Relaxed structures: Pm-3m RuAl(100) on Pm-3m Rb3AuO(100)

13 cells of RuAl(100) on 4 of Rb3AuO(100), with [02-3] along [001]; the film is strained by +1.7% and +1.7% in the plane and −1.3% along its normal. The learned potential PET-MAD placed the film on the substrate, for up to three pairs of terminations. DFT then relaxed up to 6 Å on each side of the interface, with the rest of the substrate held and the rest of the film rigid, and the same atoms of each slab alone.

The interface (52 Al, 20 Au, 20 O, 60 Rb and 52 Ru atoms), relaxed in r2SCAN+rVV10:
204
Lattice="0 10.9247 0 -10.9247 0 0 0 0 53.76" pbc="T T F"
Rb -3.391 0.001 7.403
Rb -3.391 5.463 7.403
O -2.638 2.723 7.725
O -2.638 8.185 7.725
Rb -0.211 2.739 7.896
Rb -0.211 8.201 7.896
Rb -3.408 2.73 10.249
Rb -3.408 8.193 10.249
Au -10.708 0.009 10.256
Rb -7.949 2.737 10.315
Au -10.708 5.471 10.256
Rb -7.949 8.199 10.315
Au -5.611 0.006 10.66
Au -5.611 5.468 10.66
Rb -0.016 2.733 12.77
Rb -0.016 8.196 12.77
Rb -2.603 0.003 12.855
O -8.174 2.737 12.868
O -2.736 2.735 12.931
Rb -2.603 5.465 12.855
O -8.174 8.199 12.868
O -2.736 8.198 12.931
Rb -8.262 0.005 13.052
Rb -8.262 5.467 13.052
Rb -5.45 2.731 13.234
Rb -5.45 8.194 13.234
Au -5.462 0 15.673
Au 0 0 15.673
Rb -8.194 2.731 15.673
Rb -2.731 2.731 15.673
Au -5.462 5.462 15.673
Au 0 5.462 15.673
Rb -8.194 8.194 15.673
Rb -2.731 8.194 15.673
Rb -8.194 0 18.404
Rb -2.731 0 18.404
O -8.194 2.731 18.404
Rb -5.462 2.731 18.404
O -2.731 2.731 18.404
Rb 0 2.731 18.404
Rb -8.194 5.462 18.404
Rb -2.731 5.462 18.404
O -8.194 8.194 18.404
Rb -5.462 8.194 18.404
O -2.731 8.194 18.404
Rb 0 8.194 18.404
Au -5.462 0 21.135
Au 0 0 21.135
Rb -8.194 2.731 21.135
Rb -2.731 2.731 21.135
Au -5.462 5.462 21.135
Au 0 5.462 21.135
Rb -8.194 8.194 21.135
Rb -2.731 8.194 21.135
Rb -8.194 0 23.866
Rb -2.731 0 23.866
O -8.194 2.731 23.866
Rb -5.462 2.731 23.866
O -2.731 2.731 23.866
Rb 0 2.731 23.866
Rb -8.194 5.462 23.866
Rb -2.731 5.462 23.866
O -8.194 8.194 23.866
Rb -5.462 8.194 23.866
O -2.731 8.194 23.866
Rb 0 8.194 23.866
Au -5.462 0 26.597
Au 0 0 26.597
Rb -8.194 2.731 26.597
Rb -2.731 2.731 26.597
Au -5.462 5.462 26.597
Au 0 5.462 26.597
Rb -8.194 8.194 26.597
Rb -2.731 8.194 26.597
Rb -8.208 -0.001 29.017
Rb -0.068 2.737 29.029
Rb -0.066 8.188 29.04
Rb -8.161 5.469 29.063
O -8.185 2.736 29.212
O -8.205 8.197 29.27
Rb -5.429 2.753 29.423
Rb -5.431 8.187 29.392
Rb -2.913 0.008 29.622
Rb -2.899 5.467 29.632
O -2.663 2.74 29.714
O -2.675 8.197 29.737
Au -10.792 5.475 31.349
Au -10.833 10.909 31.304
Au -5.953 0.019 31.555
Rb -8.62 2.74 31.722
Au -5.879 5.474 31.687
Rb -8.55 8.173 31.799
Rb -1.873 8.17 32.441
Rb -1.897 2.764 32.466
Rb -5.327 8.335 33.587
Rb -5.343 2.62 33.719
Rb -8.588 0.028 33.816
Rb -8.522 5.393 33.931
O -7.94 2.655 34.413
O -7.846 8.361 34.884
Ru -8.502 2.764 36.145
Ru -8.984 7.509 36.235
Ru -5.411 0.478 36.347
Ru -10.763 3.816 36.324
Ru -7.064 9.499 36.328
Ru -3.002 10.649 36.335
Ru -10.087 0.245 36.443
Ru -1.237 1.775 36.429
Ru -3.842 3.877 36.394
Ru -5.92 5.303 36.373
Ru -2.452 5.999 36.38
Ru -4.559 7.349 36.428
Ru -0.244 8.63 36.393
Al -8.461 4.882 37.638
Al -0.122 6.329 37.642
Al -7.766 0.651 37.739
Al -6.025 3.002 37.661
Al -3.464 1.579 37.829
Al -2.529 8.249 37.76
Al -1.801 3.954 37.939
Al -6.803 7.333 37.851
Al -9.255 9.165 37.936
Al -5.016 9.617 37.858
Al -10.192 2.177 38.048
Al -0.958 10.619 37.969
Al -4.241 5.61 38.122
Ru -8.931 6.894 39.141
Ru -5.571 0.981 39.153
Ru -8.049 2.73 39.183
Ru -10.577 4.367 39.199
Ru -6.428 5.17 39.213
Ru -0.478 8.505 39.23
Ru -7.186 9.442 39.249
Ru -3.037 10.283 39.249
Ru -1.377 1.836 39.326
Ru -3.889 3.507 39.303
Ru -2.133 6.103 39.279
Ru -4.677 7.713 39.315
Ru -9.749 0.165 39.356
Al -7.615 0.614 40.721
Al -3.495 1.406 40.744
Al -5.984 3.073 40.719
Al -1.748 3.97 40.742
Al -8.502 4.809 40.704
Al -0.039 6.449 40.73
Al -6.839 7.295 40.709
Al -2.583 8.184 40.74
Al -9.309 8.947 40.738
Al -5.125 9.854 40.741
Al -10.147 2.305 40.761
Al -4.299 5.617 40.783
Al -0.942 10.63 40.756
Ru -9.748 0.165 42.184
Ru -5.546 1.005 42.184
Ru -1.344 1.845 42.184
Ru -8.067 2.686 42.184
Ru -3.865 3.526 42.184
Ru -10.588 4.367 42.184
Ru -6.386 5.207 42.184
Ru -2.184 6.047 42.184
Ru -8.907 6.888 42.184
Ru -4.705 7.728 42.184
Ru -0.504 8.568 42.184
Ru -7.226 9.409 42.184
Ru -3.025 10.249 42.184
Al -7.646 0.585 43.606
Al -3.444 1.425 43.606
Al -10.167 2.266 43.606
Al -5.965 3.106 43.606
Al -1.763 3.946 43.606
Al -8.486 4.787 43.606
Al -4.284 5.627 43.606
Al -0.083 6.468 43.606
Al -6.805 7.308 43.606
Al -2.604 8.148 43.606
Al -9.326 8.989 43.606
Al -5.125 9.829 43.606
Al -0.923 10.669 43.606
Ru -9.748 0.163 45.17
Ru -5.546 1.003 45.17
Ru -1.344 1.843 45.17
Ru -8.067 2.684 45.17
Ru -3.865 3.524 45.17
Ru -10.588 4.364 45.17
Ru -6.386 5.205 45.17
Ru -2.184 6.045 45.17
Ru -8.907 6.886 45.17
Ru -4.705 7.726 45.17
Ru -0.504 8.566 45.17
Ru -7.227 9.407 45.17
Ru -3.025 10.247 45.17
Al -7.646 0.586 46.389
Al -3.444 1.427 46.389
Al -10.167 2.267 46.389
Al -5.965 3.107 46.389
Al -1.764 3.948 46.389
Al -8.486 4.788 46.389
Al -4.285 5.629 46.389
Al -0.083 6.469 46.389
Al -6.806 7.309 46.389
Al -2.604 8.15 46.389
Al -9.327 8.99 46.389
Al -5.125 9.83 46.389
Al -0.923 10.671 46.389

The strained slab of Pm-3m RuAl(100) alone (52 Al and 52 Ru atoms), relaxed in r2SCAN+rVV10:
104
Lattice="0 10.9247 0 -10.9247 0 0 0 0 24" pbc="T T F"
Ru -10.111 0.15 7.033
Ru -7.953 2.817 7.033
Ru -3.503 3.529 6.99
Ru -6.867 5.277 7.041
Ru -2.164 5.725 7.043
Ru -4.819 8.016 7.043
Ru -0.175 8.57 7.036
Ru -6.998 9.482 7.043
Ru -3.453 10.196 6.999
Ru -5.653 0.689 7.068
Ru -1.232 2.094 7.078
Ru -10.879 4.291 7.059
Ru -8.923 6.883 7.102
Al -5.895 3.088 8.337
Al -4.416 5.664 8.331
Al -2.557 8.094 8.336
Al -7.818 0.613 8.424
Al -1.125 10.65 8.406
Al -3.476 1.415 8.479
Al -10.097 2.288 8.495
Al -8.714 4.751 8.516
Al -0.131 6.437 8.495
Al -6.845 7.369 8.528
Al -9.216 9.044 8.472
Al -1.79 3.936 8.695
Al -5.18 9.811 8.705
Ru -6.474 5.197 9.801
Ru -0.511 8.575 9.823
Ru -9.849 0.162 9.871
Ru -5.625 1.028 9.878
Ru -1.361 1.819 9.903
Ru -8.054 2.698 9.885
Ru -3.933 3.53 9.856
Ru -2.268 6.068 9.876
Ru -8.958 6.898 9.902
Ru -4.711 7.692 9.889
Ru -7.278 9.439 9.95
Ru -3.064 10.233 9.889
Ru -10.646 4.36 9.974
Al -7.72 0.604 11.376
Al -3.499 1.429 11.358
Al -10.188 2.248 11.381
Al -5.999 3.126 11.373
Al -1.847 3.943 11.403
Al -8.514 4.793 11.384
Al -4.362 5.607 11.358
Al -0.147 6.495 11.375
Al -6.841 7.288 11.37
Al -2.623 8.153 11.363
Al -9.392 8.993 11.381
Al -5.158 9.832 11.405
Al -0.978 10.646 11.378
Ru -9.796 0.165 12.818
Ru -5.595 1.005 12.818
Ru -1.393 1.846 12.818
Ru -8.116 2.686 12.818
Ru -3.914 3.526 12.818
Ru -10.637 4.367 12.818
Ru -6.435 5.207 12.818
Ru -2.233 6.047 12.818
Ru -8.956 6.888 12.818
Ru -4.754 7.728 12.818
Ru -0.552 8.569 12.818
Ru -7.275 9.409 12.818
Ru -3.074 10.249 12.818
Al -7.695 0.585 14.24
Al -3.493 1.425 14.24
Al -10.216 2.266 14.24
Al -6.014 3.106 14.24
Al -1.812 3.947 14.24
Al -8.535 4.787 14.24
Al -4.333 5.627 14.24
Al -0.131 6.468 14.24
Al -6.854 7.308 14.24
Al -2.652 8.148 14.24
Al -9.375 8.989 14.24
Al -5.173 9.829 14.24
Al -0.972 10.669 14.24
Ru -9.796 0.163 15.803
Ru -5.595 1.003 15.803
Ru -1.393 1.844 15.803
Ru -8.116 2.684 15.803
Ru -3.914 3.524 15.803
Ru -10.637 4.365 15.803
Ru -6.435 5.205 15.803
Ru -2.233 6.045 15.803
Ru -8.956 6.886 15.803
Ru -4.754 7.726 15.803
Ru -0.552 8.566 15.803
Ru -7.275 9.407 15.803
Ru -3.074 10.247 15.803
Al -7.695 0.587 17.023
Al -3.493 1.427 17.023
Al -10.216 2.267 17.023
Al -6.014 3.108 17.023
Al -1.812 3.948 17.023
Al -8.535 4.788 17.023
Al -4.333 5.629 17.023
Al -0.132 6.469 17.023
Al -6.854 7.309 17.023
Al -2.653 8.15 17.023
Al -9.376 8.99 17.023
Al -5.174 9.831 17.023
Al -0.972 10.671 17.023

The interface (52 Al, 20 Au, 20 O, 60 Rb and 52 Ru atoms), relaxed in r2SCAN+rVV10:
204
Lattice="0 10.9247 0 -10.9247 0 0 0 0 53.76" pbc="T T F"
Rb -2.729 2.735 7.374
Rb -2.729 8.197 7.374
Au -0.621 0.004 7.556
Au -0.621 5.466 7.556
Rb -8.287 0.006 9.269
Rb -8.287 5.468 9.269
Rb -10.872 2.735 9.832
Rb -10.872 8.198 9.832
O -2.958 2.733 9.912
O -2.958 8.195 9.912
O -8.184 2.733 10.03
O -8.184 8.195 10.03
Rb -2.685 0.002 10.31
Rb -2.685 5.464 10.31
Rb -5.586 2.727 10.628
Rb -5.586 8.189 10.628
Au -0.092 0.003 12.749
Rb -8.446 2.731 12.717
Au -0.092 5.466 12.749
Rb -8.446 8.193 12.717
Rb -2.633 2.733 12.78
Rb -2.633 8.195 12.78
Au -5.392 0.002 12.903
Au -5.392 5.464 12.903
Rb -8.194 0 15.467
Rb -2.731 0 15.467
O -8.194 2.731 15.467
Rb -5.462 2.731 15.467
O -2.731 2.731 15.467
Rb 0 2.731 15.467
Rb -8.194 5.462 15.467
Rb -2.731 5.462 15.467
O -8.194 8.194 15.467
Rb -5.462 8.194 15.467
O -2.731 8.194 15.467
Rb 0 8.194 15.467
Au -5.462 0 18.199
Au 0 0 18.199
Rb -8.194 2.731 18.199
Rb -2.731 2.731 18.199
Au -5.462 5.462 18.199
Au 0 5.462 18.199
Rb -8.194 8.194 18.199
Rb -2.731 8.194 18.199
Rb -8.194 0 20.93
Rb -2.731 0 20.93
O -8.194 2.731 20.93
Rb -5.462 2.731 20.93
O -2.731 2.731 20.93
Rb 0 2.731 20.93
Rb -8.194 5.462 20.93
Rb -2.731 5.462 20.93
O -8.194 8.194 20.93
Rb -5.462 8.194 20.93
O -2.731 8.194 20.93
Rb 0 8.194 20.93
Au -5.462 0 23.661
Au 0 0 23.661
Rb -8.194 2.731 23.661
Rb -2.731 2.731 23.661
Au -5.462 5.462 23.661
Au 0 5.462 23.661
Rb -8.194 8.194 23.661
Rb -2.731 8.194 23.661
Rb -8.194 0 26.392
Rb -2.731 0 26.392
O -8.194 2.731 26.392
Rb -5.462 2.731 26.392
O -2.731 2.731 26.392
Rb 0 2.731 26.392
Rb -8.194 5.462 26.392
Rb -2.731 5.462 26.392
O -8.194 8.194 26.392
Rb -5.462 8.194 26.392
O -2.731 8.194 26.392
Rb 0 8.194 26.392
Au -10.842 0.08 28.717
Au -5.502 5.398 28.801
Au -10.794 5.524 28.856
Au -5.451 10.908 28.905
Rb -7.885 2.478 29.04
Rb -7.894 8.393 29.075
Rb -3.092 2.68 29.202
Rb -3.219 8.094 29.291
Rb -0.172 8.405 30.92
Rb -0.062 2.74 30.95
Rb -7.827 5.539 31.337
O -8.192 2.762 31.602
O -8.393 8.252 31.661
O -2.573 2.751 31.826
O -2.641 8.133 31.909
Rb -7.779 10.857 32.238
Rb -5.229 2.93 32.393
Rb -5.111 8.217 32.912
Rb -2.461 5.434 32.996
Rb -2.446 0.163 33.088
Rb -9.054 3.016 33.89
Rb -9.434 7.625 33.882
Au -6.515 5.327 34.823
Au -5.542 0.867 35.145
Ru -3.302 2.129 36.333
Ru -5.598 3.318 36.336
Ru -5.001 9.513 36.32
Ru -0.561 0.01 36.417
Ru -7.968 0.712 36.356
Ru -1.669 4.052 36.435
Ru -8.683 5.178 36.414
Ru -4.321 6.008 36.387
Ru -0.12 6.123 36.395
Ru -6.455 7.534 36.368
Ru -2.918 8.216 36.383
Ru -9.366 9.643 36.4
Ru -10.124 2.188 36.489
Al -8.828 7.224 37.733
Al -0.541 8.635 37.701
Al -2.909 10.52 37.695
Al -5.54 1.181 37.791
Al -7.966 2.953 37.756
Al -6.36 5.378 37.864
Al -2.208 6.19 37.901
Al -7.188 9.6 37.876
Al -1.269 2.014 37.954
Al -3.797 3.89 37.95
Al -10.534 4.343 37.952
Al -9.724 0.379 38.137
Al -4.67 7.815 38.103
Ru -3.416 1.623 39.184
Ru -5.921 3.287 39.238
Ru -8.455 5.003 39.24
Ru -0.032 6.617 39.184
Ru -2.543 8.358 39.242
Ru -5.059 10.035 39.188
Ru -7.575 0.802 39.269
Ru -1.717 4.124 39.336
Ru -6.801 7.486 39.299
Ru -9.31 9.148 39.257
Ru -0.917 10.797 39.282
Ru -10.098 2.436 39.387
Ru -4.255 5.806 39.393
Al -5.482 1.186 40.741
Al -8.894 7.066 40.75
Al -0.461 8.709 40.741
Al -7.174 9.607 40.736
Al -3.008 10.45 40.737
Al -9.698 0.31 40.801
Al -1.337 2 40.762
Al -7.988 2.896 40.751
Al -3.832 3.661 40.772
Al -10.536 4.583 40.774
Al -6.38 5.371 40.766
Al -2.103 6.258 40.755
Al -4.665 7.956 40.786
Ru -7.605 0.766 42.205
Ru -3.404 1.607 42.205
Ru -10.127 2.447 42.205
Ru -5.925 3.288 42.205
Ru -1.723 4.128 42.205
Ru -8.446 4.968 42.205
Ru -4.244 5.809 42.205
Ru -0.042 6.649 42.205
Ru -6.765 7.489 42.205
Ru -2.563 8.33 42.205
Ru -9.286 9.17 42.205
Ru -5.084 10.011 42.205
Ru -0.883 10.851 42.205
Al -9.705 0.346 43.627
Al -5.504 1.187 43.627
Al -1.302 2.027 43.627
Al -8.025 2.867 43.627
Al -3.823 3.708 43.627
Al -10.546 4.548 43.627
Al -6.344 5.388 43.627
Al -2.142 6.229 43.627
Al -8.865 7.069 43.627
Al -4.663 7.91 43.627
Al -0.461 8.75 43.627
Al -7.184 9.59 43.627
Al -2.983 10.431 43.627
Ru -7.606 0.764 45.191
Ru -3.404 1.605 45.191
Ru -10.127 2.445 45.191
Ru -5.925 3.285 45.191
Ru -1.723 4.126 45.191
Ru -8.446 4.966 45.191
Ru -4.244 5.807 45.191
Ru -0.042 6.647 45.191
Ru -6.765 7.487 45.191
Ru -2.563 8.328 45.191
Ru -9.286 9.168 45.191
Ru -5.084 10.008 45.191
Ru -0.883 10.849 45.191
Al -9.706 0.348 46.41
Al -5.504 1.188 46.41
Al -1.302 2.029 46.41
Al -8.025 2.869 46.41
Al -3.823 3.709 46.41
Al -10.546 4.55 46.41
Al -6.344 5.39 46.41
Al -2.142 6.23 46.41
Al -8.865 7.071 46.41
Al -4.663 7.911 46.41
Al -0.462 8.751 46.41
Al -7.185 9.592 46.41
Al -2.983 10.432 46.41

The interface (52 Al, 20 Au, 20 O, 60 Rb and 52 Ru atoms), relaxed in r2SCAN+rVV10:
204
Lattice="0 10.9247 0 -10.9247 0 0 0 0 53.76" pbc="T T F"
Rb -3.391 0.001 7.069
Rb -3.391 5.463 7.069
O -2.638 2.723 7.391
O -2.638 8.185 7.391
Rb -0.211 2.739 7.561
Rb -0.211 8.201 7.561
Au -10.708 0.009 9.922
Rb -3.408 2.73 9.915
Au -10.708 5.471 9.922
Rb -3.408 8.193 9.915
Rb -7.949 2.737 9.981
Rb -7.949 8.199 9.981
Au -5.611 0.006 10.326
Au -5.611 5.468 10.326
Rb -0.016 2.733 12.436
Rb -0.016 8.196 12.436
Rb -2.603 0.003 12.521
O -8.174 2.737 12.534
Rb -2.603 5.465 12.521
O -8.174 8.199 12.534
O -2.736 2.735 12.597
O -2.736 8.198 12.597
Rb -8.262 0.005 12.718
Rb -8.262 5.467 12.718
Rb -5.45 2.731 12.9
Rb -5.45 8.194 12.9
Au -5.462 0 15.339
Au 0 0 15.339
Rb -8.194 2.731 15.339
Rb -2.731 2.731 15.339
Au -5.462 5.462 15.339
Au 0 5.462 15.339
Rb -8.194 8.194 15.339
Rb -2.731 8.194 15.339
Rb -8.194 0 18.07
Rb -2.731 0 18.07
O -8.194 2.731 18.07
Rb -5.462 2.731 18.07
O -2.731 2.731 18.07
Rb 0 2.731 18.07
Rb -8.194 5.462 18.07
Rb -2.731 5.462 18.07
O -8.194 8.194 18.07
Rb -5.462 8.194 18.07
O -2.731 8.194 18.07
Rb 0 8.194 18.07
Au -5.462 0 20.801
Au 0 0 20.801
Rb -8.194 2.731 20.801
Rb -2.731 2.731 20.801
Au -5.462 5.462 20.801
Au 0 5.462 20.801
Rb -8.194 8.194 20.801
Rb -2.731 8.194 20.801
Rb -8.194 0 23.532
Rb -2.731 0 23.532
O -8.194 2.731 23.532
Rb -5.462 2.731 23.532
O -2.731 2.731 23.532
Rb 0 2.731 23.532
Rb -8.194 5.462 23.532
Rb -2.731 5.462 23.532
O -8.194 8.194 23.532
Rb -5.462 8.194 23.532
O -2.731 8.194 23.532
Rb 0 8.194 23.532
Au -5.462 0 26.264
Au 0 0 26.264
Rb -8.194 2.731 26.264
Rb -2.731 2.731 26.264
Au -5.462 5.462 26.264
Au 0 5.462 26.264
Rb -8.194 8.194 26.264
Rb -2.731 8.194 26.264
Rb -0.027 2.721 28.675
Rb -0.003 8.203 28.676
Rb -8.146 5.456 28.796
Rb -8.153 10.917 28.783
Rb -2.845 0 29.035
O -8.221 2.725 29.021
Rb -2.802 5.457 28.989
O -8.188 8.186 28.987
Rb -5.458 2.753 29.084
Rb -5.446 8.188 29.074
O -2.682 8.187 29.235
O -2.695 2.731 29.258
Au -10.821 5.437 31.171
Au -10.861 10.908 31.157
Au -5.878 0.068 31.542
Rb -8.585 2.688 31.522
Rb -8.533 8.158 31.529
Au -5.774 5.45 31.573
Rb -2.184 2.75 31.832
Rb -2.136 8.135 31.792
Rb -5.611 2.721 33.743
Rb -5.464 8.313 33.709
Rb -8.525 5.585 33.853
Rb -8.681 10.675 33.866
O -7.95 8.157 34.548
O -7.905 2.754 35.248
Al -7.968 8.156 36.308
Al -8.659 1.669 36.593
Al -7.229 3.823 36.634
Al -2.036 0.599 36.738
Al -0.356 3.152 36.749
Al -2.925 4.773 36.722
Al -5.42 6.44 36.734
Al -1.199 7.323 36.747
Al -10.498 9.824 36.746
Al -4.571 2.222 36.838
Al -3.737 8.988 36.771
Al -6.213 10.717 36.761
Al -9.685 5.609 36.857
Ru -7.54 6.045 37.844
Ru -8.352 10.293 37.799
Ru -10.836 1.044 37.858
Ru -5.039 4.343 37.893
Ru -3.317 6.88 37.946
Ru -10.026 7.757 37.935
Ru -5.865 8.557 37.89
Ru -4.13 0.156 37.998
Ru -2.467 2.692 37.962
Ru -0.839 5.212 37.981
Ru -1.644 9.419 37.971
Ru -6.66 1.841 38.102
Ru -9.231 3.551 38.126
Al -7.939 8.168 39.404
Al -2.022 0.603 39.503
Al -8.8 1.374 39.479
Al -4.553 2.292 39.541
Al -0.411 3.088 39.525
Al -7.083 4.007 39.493
Al -2.933 4.784 39.501
Al -9.617 5.688 39.537
Al -5.441 6.466 39.473
Al -1.209 7.321 39.508
Al -3.763 8.971 39.509
Al -10.438 9.859 39.476
Al -6.276 10.622 39.501
Ru -4.162 0.166 40.948
Ru -10.876 1.007 40.948
Ru -7.521 6.073 40.945
Ru -3.325 6.889 40.944
Ru -10.036 7.756 40.948
Ru -5.854 8.561 40.942
Ru -1.638 9.419 40.945
Ru -8.361 10.242 40.941
Ru -6.689 1.849 40.962
Ru -2.48 2.692 40.963
Ru -9.199 3.53 40.967
Ru -5.007 4.382 40.952
Ru -0.801 5.213 40.95
Al -2.061 0.592 42.39
Al -8.784 1.432 42.39
Al -4.582 2.272 42.39
Al -0.38 3.113 42.39
Al -7.103 3.953 42.39
Al -2.901 4.793 42.39
Al -9.624 5.634 42.39
Al -5.422 6.474 42.39
Al -1.22 7.315 42.39
Al -7.943 8.155 42.39
Al -3.742 8.995 42.39
Al -10.464 9.836 42.39
Al -6.263 10.676 42.39
Ru -4.159 0.173 43.871
Ru -10.882 1.013 43.871
Ru -6.68 1.853 43.871
Ru -2.478 2.694 43.871
Ru -9.201 3.534 43.871
Ru -4.999 4.374 43.871
Ru -0.797 5.215 43.871
Ru -7.52 6.055 43.871
Ru -3.318 6.895 43.871
Ru -10.041 7.736 43.871
Ru -5.839 8.576 43.871
Ru -1.637 9.417 43.871
Ru -8.36 10.257 43.871
Al -2.058 0.592 45.325
Al -8.78 1.432 45.325
Al -4.579 2.273 45.325
Al -0.377 3.113 45.325
Al -7.1 3.953 45.325
Al -2.898 4.794 45.325
Al -9.621 5.634 45.325
Al -5.419 6.474 45.325
Al -1.217 7.315 45.325
Al -7.94 8.155 45.325
Al -3.738 8.996 45.325
Al -10.461 9.836 45.325
Al -6.259 10.676 45.325
Ru -4.157 0.173 46.676
Ru -10.88 1.014 46.676
Ru -6.678 1.854 46.676
Ru -2.477 2.694 46.676
Ru -9.2 3.535 46.676
Ru -4.998 4.375 46.676
Ru -0.796 5.215 46.676
Ru -7.519 6.056 46.676
Ru -3.317 6.896 46.676
Ru -10.04 7.737 46.676
Ru -5.838 8.577 46.676
Ru -1.636 9.417 46.676
Ru -8.359 10.258 46.676

The strained slab of Pm-3m RuAl(100) alone (52 Al and 52 Ru atoms), relaxed in r2SCAN+rVV10:
104
Lattice="0 10.9247 0 -10.9247 0 0 0 0 23.04" pbc="T T F"
Al -2.064 0.586 6.554
Al -8.787 1.427 6.554
Al -4.585 2.267 6.554
Al -0.383 3.107 6.554
Al -7.106 3.947 6.554
Al -2.904 4.788 6.554
Al -9.627 5.628 6.554
Al -5.425 6.469 6.554
Al -1.223 7.309 6.554
Al -7.946 8.149 6.554
Al -3.744 8.99 6.554
Al -10.467 9.83 6.554
Al -6.266 10.67 6.554
Ru -4.165 0.166 7.76
Ru -10.888 1.006 7.76
Ru -6.686 1.846 7.76
Ru -2.484 2.687 7.76
Ru -9.207 3.527 7.76
Ru -5.005 4.367 7.76
Ru -0.803 5.208 7.76
Ru -7.526 6.048 7.76
Ru -3.324 6.889 7.76
Ru -10.047 7.729 7.76
Ru -5.846 8.569 7.76
Ru -1.644 9.41 7.76
Ru -8.367 10.25 7.76
Al -2.064 0.586 9.319
Al -8.787 1.426 9.319
Al -4.585 2.267 9.319
Al -0.383 3.107 9.319
Al -7.106 3.947 9.319
Al -2.904 4.788 9.319
Al -9.627 5.628 9.319
Al -5.425 6.469 9.319
Al -1.224 7.309 9.319
Al -7.946 8.149 9.319
Al -3.745 8.99 9.319
Al -10.467 9.83 9.319
Al -6.266 10.67 9.319
Ru -4.165 0.166 10.766
Ru -10.888 1.006 10.766
Ru -6.686 1.846 10.766
Ru -2.484 2.687 10.766
Ru -9.207 3.527 10.766
Ru -5.005 4.368 10.766
Ru -0.803 5.208 10.766
Ru -7.526 6.048 10.766
Ru -3.325 6.889 10.766
Ru -10.047 7.729 10.766
Ru -5.846 8.569 10.766
Ru -1.644 9.41 10.766
Ru -8.367 10.25 10.766
Al -2.065 0.586 12.207
Al -8.788 1.426 12.207
Al -4.586 2.267 12.207
Al -0.384 3.107 12.207
Al -7.107 3.947 12.207
Al -2.905 4.788 12.207
Al -9.628 5.628 12.207
Al -5.426 6.468 12.207
Al -1.224 7.309 12.207
Al -7.947 8.149 12.207
Al -3.745 8.989 12.207
Al -10.468 9.83 12.207
Al -6.267 10.67 12.207
Ru -4.162 0.167 13.688
Ru -10.885 1.007 13.688
Ru -6.684 1.847 13.688
Ru -2.482 2.688 13.688
Ru -9.205 3.528 13.688
Ru -5.003 4.369 13.688
Ru -0.801 5.209 13.688
Ru -7.524 6.049 13.688
Ru -3.322 6.89 13.688
Ru -10.045 7.73 13.688
Ru -5.843 8.57 13.688
Ru -1.641 9.411 13.688
Ru -8.364 10.251 13.688
Al -2.062 0.586 15.143
Al -8.784 1.427 15.143
Al -4.583 2.267 15.143
Al -0.381 3.107 15.143
Al -7.104 3.948 15.143
Al -2.902 4.788 15.143
Al -9.625 5.628 15.143
Al -5.423 6.469 15.143
Al -1.221 7.309 15.143
Al -7.944 8.149 15.143
Al -3.742 8.99 15.143
Al -10.465 9.83 15.143
Al -6.263 10.671 15.143
Ru -4.161 0.168 16.494
Ru -10.884 1.008 16.494
Ru -6.682 1.848 16.494
Ru -2.481 2.689 16.494
Ru -9.203 3.529 16.494
Ru -5.002 4.369 16.494
Ru -0.8 5.21 16.494
Ru -7.523 6.05 16.494
Ru -3.321 6.89 16.494
Ru -10.044 7.731 16.494
Ru -5.842 8.571 16.494
Ru -1.64 9.412 16.494
Ru -8.363 10.252 16.494
